Relaxed surfaces of Y2Ni2Al (Immm)

Miller indices refer to the conventional cell with roughly a = 4.2 Å, b = 5.4 Å, c = 8.3 Å. A slab's termination, or an adsorbate's site, needn't be the most stable one. Unless it was free, the lattice is the bulk crystal's, which may come from another functional.

A (013) slab (3 Al, 6 Ni and 6 Y atoms), relaxed in RPBE:
15
Lattice="4.2125 0 0 2.1062 9.2374 0 0 0 21.6533" pbc="T T F"
Ni 2.106 5.584 8.001
Y 4.212 1.324 8.058
Al 4.212 4.398 8.348
Y 4.212 7.547 8.635
Ni 2.106 3.091 8.85
Ni 2.106 0.793 10.025
Y 2.106 5.555 10.594
Al 2.106 8.744 10.827
Y 4.212 2.695 11.059
Ni 4.212 7.458 11.628
Ni 4.212 5.16 12.803
Y 2.106 0.703 13.018
Al 2.106 3.853 13.305
Y 2.106 6.927 13.595
Ni 4.212 2.666 13.653

A (013) slab with CO added as an adsorbate (6 Al, 1 C, 12 Ni, 1 O and 12 Y atoms), relaxed in RPBE with the first 16 atoms held:
32
Lattice="8.425 0 0 2.1062 9.2374 0 0 0 21.6533" pbc="T T F"
Y 4.212 1.324 6.808
Y 8.425 1.324 6.808
Ni 2.106 5.584 6.751
Ni 6.319 5.584 6.751
Al 4.212 4.398 7.098
Al 8.425 4.398 7.098
Y 4.212 7.547 7.385
Y 8.425 7.547 7.385
Ni 2.106 3.091 7.6
Ni 6.319 3.091 7.6
Ni 2.106 0.793 8.775
Ni 6.319 0.793 8.775
Y 2.106 5.555 9.344
Y 6.319 5.555 9.344
Al 2.106 8.744 9.577
Al 6.319 8.744 9.577
Y 4.203 2.689 9.826
Y 8.428 2.714 9.805
Ni 4.189 7.483 10.303
Ni 8.453 7.466 10.267
Ni 4.2 5.175 11.501
Ni 8.427 5.188 11.505
Y 6.388 0.724 11.786
Y 1.99 0.702 11.872
Al 2.175 3.83 12.011
Al 6.258 3.939 12.097
Y 2.054 6.878 12.303
Ni 8.422 2.805 12.403
Y 6.327 7.276 12.401
Ni 4.245 2.497 12.49
C 4.361 0.536 12.86
O 5.438 9.104 13.478

A (013) slab with CO added as an adsorbate (6 Al, 1 C, 12 Ni, 1 O and 12 Y atoms), relaxed in RPBE with the first 16 atoms held:
32
Lattice="8.425 0 0 2.1062 9.2374 0 0 0 21.6533" pbc="T T F"
Y 4.212 1.324 6.808
Y 8.425 1.324 6.808
Ni 2.106 5.584 6.751
Ni 6.319 5.584 6.751
Al 4.212 4.398 7.098
Al 8.425 4.398 7.098
Y 4.212 7.547 7.385
Y 8.425 7.547 7.385
Ni 2.106 3.091 7.6
Ni 6.319 3.091 7.6
Ni 2.106 0.793 8.775
Ni 6.319 0.793 8.775
Y 2.106 5.555 9.344
Y 6.319 5.555 9.344
Al 2.106 8.744 9.577
Al 6.319 8.744 9.577
Y 4.213 2.687 9.798
Y 8.422 2.692 9.824
Ni 4.214 7.498 10.348
Ni 8.424 7.522 10.355
Ni 4.212 5.165 11.516
Ni 8.424 5.187 11.524
Y 2.071 0.728 11.911
Y 6.352 0.739 11.913
Al 2.098 3.878 12.043
Al 6.322 3.915 12.087
Y 2.108 6.928 12.313
Y 6.318 7.043 12.342
Ni 8.418 2.702 12.391
Ni 4.211 2.876 12.622
C 4.206 1.234 13.194
O 6.312 9.176 13.289

A (013) slab with CO added as an adsorbate (6 Al, 1 C, 12 Ni, 1 O and 12 Y atoms), relaxed in RPBE with the first 16 atoms held:
32
Lattice="8.425 0 0 2.1062 9.2374 0 0 0 21.6533" pbc="T T F"
Y 4.212 1.324 6.808
Y 8.425 1.324 6.808
Ni 2.106 5.584 6.751
Ni 6.319 5.584 6.751
Al 4.212 4.398 7.098
Al 8.425 4.398 7.098
Y 4.212 7.547 7.385
Y 8.425 7.547 7.385
Ni 2.106 3.091 7.6
Ni 6.319 3.091 7.6
Ni 2.106 0.793 8.775
Ni 6.319 0.793 8.775
Y 2.106 5.555 9.344
Y 6.319 5.555 9.344
Al 2.106 8.744 9.577
Al 6.319 8.744 9.577
Y 8.391 2.612 9.816
Y 4.247 2.675 9.854
Ni 8.425 7.781 10.024
Ni 4.214 7.392 10.373
C 8.423 6.15 10.765
Ni 4.21 5.124 11.527
Y 2.132 0.556 11.776
Ni 8.431 4.665 11.784
Y 6.295 0.569 12.127
Al 2.178 3.71 12.111
Al 6.252 3.705 12.162
Ni 8.458 2.343 12.421
Ni 4.2 2.492 12.447
Y 6.683 6.848 12.465
Y 1.735 6.875 12.463
O 8.407 7.941 13.277

A (013) slab (6 Al, 12 Ni and 12 Y atoms), relaxed in RPBE with the first 16 atoms held:
30
Lattice="8.425 0 0 2.1062 9.2374 0 0 0 21.6533" pbc="T T F"
Y 4.212 1.324 6.808
Y 8.425 1.324 6.808
Ni 2.106 5.584 6.751
Ni 6.319 5.584 6.751
Al 4.212 4.398 7.098
Al 8.425 4.398 7.098
Y 4.212 7.547 7.385
Y 8.425 7.547 7.385
Ni 2.106 3.091 7.6
Ni 6.319 3.091 7.6
Ni 2.106 0.793 8.775
Ni 6.319 0.793 8.775
Y 2.106 5.555 9.344
Y 6.319 5.555 9.344
Al 2.106 8.744 9.577
Al 6.319 8.744 9.577
Y 4.213 2.7 9.797
Y 8.423 2.698 9.799
Ni 4.214 7.484 10.37
Ni 8.424 7.485 10.371
Ni 4.211 5.161 11.54
Ni 8.424 5.162 11.546
Y 2.105 0.719 11.786
Y 6.317 0.718 11.789
Al 2.105 3.855 12.046
Al 6.318 3.855 12.047
Y 2.107 6.917 12.339
Y 6.316 6.914 12.341
Ni 4.212 2.668 12.385
Ni 8.424 2.668 12.384
